Relaxed structures: P-3m1 CaCd2Sb2(0001) on P42/mnm SnO2(100)

4 cells of CaCd2Sb2(0001) on 5 of SnO2(100), with [11-20] along [010]; the film is strained by +1.8% and −0.9% in the plane and −0.2% along its normal. The learned potential PET-MAD placed the film on the substrate, for up to three pairs of terminations. DFT then relaxed up to 6 Å on each side of the interface, with the rest of the substrate held and the rest of the film rigid, and the same atoms of each slab alone.

The interface (12 Ca, 24 Cd, 80 O, 24 Sb and 40 Sn atoms), relaxed in r2SCAN+rVV10:
180
Lattice="0 4.7519 0 -16.0241 0 0 0 0 56" pbc="T T F"
O -12.82 1.725 7.383
O -9.615 1.725 7.383
O -6.41 1.725 7.383
O -3.206 1.725 7.383
O -0.001 1.725 7.383
Sn -14.423 2.321 8.418
Sn -11.218 2.321 8.418
Sn -8.013 2.321 8.418
Sn -4.808 2.321 8.418
Sn -1.603 2.321 8.418
O -12.819 3.425 9.277
O -9.614 3.425 9.277
O -6.41 3.425 9.277
O -3.205 3.425 9.277
O 0 3.425 9.277
O -14.423 0.973 9.935
O -11.218 0.973 9.935
O -8.013 0.973 9.935
O -4.809 0.973 9.935
O -1.604 0.973 9.935
Sn -12.821 0.005 10.82
Sn -9.616 0.005 10.82
Sn -6.411 0.005 10.82
Sn -3.206 0.005 10.82
Sn -0.001 0.005 10.82
O -14.423 3.822 11.727
O -11.218 3.822 11.727
O -8.013 3.822 11.727
O -4.809 3.822 11.727
O -1.604 3.822 11.727
O -12.819 1.451 12.279
O -9.614 1.451 12.279
O -6.41 1.451 12.279
O -3.205 1.451 12.279
O 0 1.451 12.279
Sn -14.422 2.376 13.191
Sn -11.217 2.376 13.191
Sn -8.012 2.376 13.191
Sn -4.807 2.376 13.191
Sn -1.602 2.376 13.191
O -12.819 3.3 14.115
O -9.614 3.3 14.115
O -6.41 3.3 14.115
O -3.205 3.3 14.115
O 0 3.3 14.115
O -14.422 0.923 14.644
O -11.217 0.923 14.644
O -8.012 0.923 14.644
O -4.807 0.923 14.644
O -1.602 0.923 14.644
Sn -12.819 0 15.568
Sn -9.614 0 15.568
Sn -6.41 0 15.568
Sn -3.205 0 15.568
Sn 0 0 15.568
O -14.422 3.828 16.491
O -11.217 3.828 16.491
O -8.012 3.828 16.491
O -4.807 3.828 16.491
O -1.602 3.828 16.491
O -12.819 1.452 17.02
O -9.614 1.452 17.02
O -6.41 1.452 17.02
O -3.205 1.452 17.02
O 0 1.452 17.02
Sn -14.422 2.376 17.944
Sn -11.217 2.376 17.944
Sn -8.012 2.376 17.944
Sn -4.807 2.376 17.944
Sn -1.602 2.376 17.944
O -12.819 3.3 18.867
O -9.614 3.3 18.867
O -6.41 3.3 18.867
O -3.205 3.3 18.867
O 0 3.3 18.867
O -14.422 0.923 19.396
O -11.217 0.923 19.396
O -8.012 0.923 19.396
O -4.807 0.923 19.396
O -1.602 0.923 19.396
Sn -12.819 0 20.32
Sn -9.614 0 20.32
Sn -6.41 0 20.32
Sn -3.205 0 20.32
Sn 0 0 20.32
O -14.417 3.829 21.243
O -4.811 3.834 21.242
O -1.604 3.83 21.238
O -11.215 3.833 21.265
O -8.014 3.836 21.275
O -12.816 1.436 21.808
O -9.606 1.439 21.828
O -6.433 1.438 21.811
O -3.197 1.436 21.787
O 0 1.425 21.805
Sn -14.419 2.378 22.682
Sn -11.213 2.376 22.716
Sn -8.019 2.392 22.74
Sn -4.813 2.371 22.661
Sn -1.601 2.39 22.676
O -12.827 3.326 23.635
O -6.383 3.327 23.641
O -3.223 3.335 23.573
O -16.017 3.36 23.554
O -9.63 3.337 23.684
O -4.789 1.021 24.191
O -11.237 1.024 24.266
O -14.438 1.06 24.265
O -8.004 1.057 24.334
O -1.604 1.083 24.251
Sn -3.175 4.707 25.037
Sn -0.029 4.715 25.048
Sn -12.869 4.706 25.098
Sn -6.374 4.728 25.094
Sn -9.621 4.724 25.175
O -1.599 3.936 26.021
O -7.953 3.951 26.121
O -14.508 4.059 26.159
O -11.287 4.217 26.281
O -4.739 4.319 26.271
Cd -7.841 3.118 28.245
Cd -15.754 3.154 28.151
Cd -11.779 0.36 28.407
Cd -3.926 0.415 28.399
Sb -1.126 0.749 28.956
Sb -9.107 0.733 29.156
Sb -13.13 2.758 29.175
Sb -5.208 2.803 29.243
Ca -14.508 0.493 30.912
Ca -2.426 3.008 30.867
Ca -6.483 0.496 31.002
Ca -10.464 2.993 30.952
Sb -11.805 0.573 32.781
Sb -3.776 0.575 32.772
Sb -15.806 2.925 32.772
Sb -7.798 2.925 32.796
Cd -9.1 0.561 33.761
Cd -1.088 0.561 33.761
Cd -13.106 2.937 33.761
Cd -5.094 2.937 33.761
Cd -11.806 0.56 35.726
Cd -3.794 0.56 35.726
Cd -15.812 2.936 35.726
Cd -7.8 2.936 35.726
Sb -9.116 0.561 36.735
Sb -1.104 0.561 36.735
Sb -13.122 2.937 36.735
Sb -5.11 2.937 36.735
Ca -14.459 0.56 38.525
Ca -6.447 0.56 38.525
Ca -10.453 2.936 38.525
Ca -2.441 2.936 38.525
Sb -11.789 0.561 40.315
Sb -3.777 0.561 40.315
Sb -15.795 2.937 40.315
Sb -7.783 2.937 40.315
Cd -9.1 0.561 41.325
Cd -1.088 0.561 41.325
Cd -13.106 2.937 41.325
Cd -5.094 2.937 41.325
Cd -11.806 0.56 43.289
Cd -3.794 0.56 43.289
Cd -15.812 2.936 43.289
Cd -7.8 2.936 43.289
Sb -9.116 0.561 44.299
Sb -1.104 0.561 44.299
Sb -13.122 2.937 44.299
Sb -5.11 2.937 44.299
Ca -14.444 0.561 46.061
Ca -6.431 0.561 46.061
Ca -10.438 2.936 46.061
Ca -2.425 2.936 46.061
Sb -11.79 0.561 48.024
Sb -3.778 0.561 48.024
Sb -15.796 2.937 48.024
Sb -7.784 2.937 48.024
Cd -9.091 0.56 48.553
Cd -1.079 0.56 48.553
Cd -13.097 2.936 48.553
Cd -5.085 2.936 48.553

The strained slab of P-3m1 CaCd2Sb2(0001) alone (12 Ca, 24 Cd and 24 Sb atoms), relaxed in r2SCAN+rVV10:
60
Lattice="0 4.7519 0 -16.0241 0 0 0 0 33.6" pbc="T T F"
Cd -11.841 0.595 6.779
Cd -3.829 0.596 6.779
Cd -15.847 2.969 6.779
Cd -7.835 2.97 6.779
Sb -9.14 0.594 7.308
Sb -1.128 0.594 7.309
Sb -13.146 2.97 7.309
Sb -5.134 2.971 7.309
Ca -14.497 0.593 9.246
Ca -6.486 0.591 9.246
Ca -10.491 2.968 9.246
Ca -2.479 2.969 9.246
Sb -11.815 0.594 11.031
Sb -3.803 0.594 11.031
Sb -15.821 2.97 11.031
Sb -7.809 2.97 11.031
Cd -9.118 0.594 12.026
Cd -1.106 0.594 12.026
Cd -13.124 2.97 12.026
Cd -5.112 2.97 12.026
Cd -11.824 0.593 13.991
Cd -3.812 0.593 13.991
Cd -15.83 2.968 13.991
Cd -7.818 2.968 13.991
Sb -9.134 0.593 15
Sb -1.122 0.593 15
Sb -13.14 2.969 15
Sb -5.128 2.969 15
Ca -14.477 0.593 16.79
Ca -6.465 0.593 16.79
Ca -10.471 2.969 16.79
Ca -2.459 2.969 16.79
Sb -11.807 0.594 18.58
Sb -3.795 0.594 18.58
Sb -15.813 2.969 18.58
Sb -7.801 2.969 18.58
Cd -9.118 0.594 19.59
Cd -1.106 0.594 19.59
Cd -13.124 2.97 19.59
Cd -5.112 2.97 19.59
Cd -11.824 0.593 21.554
Cd -3.812 0.593 21.554
Cd -15.83 2.968 21.554
Cd -7.818 2.968 21.554
Sb -9.134 0.593 22.564
Sb -1.122 0.593 22.564
Sb -13.14 2.969 22.564
Sb -5.128 2.969 22.564
Ca -14.462 0.593 24.326
Ca -6.45 0.593 24.326
Ca -10.456 2.969 24.326
Ca -2.444 2.969 24.326
Sb -11.808 0.594 26.289
Sb -3.796 0.594 26.289
Sb -15.814 2.97 26.289
Sb -7.802 2.97 26.289
Cd -9.11 0.592 26.818
Cd -1.097 0.592 26.818
Cd -13.116 2.968 26.818
Cd -5.103 2.968 26.818
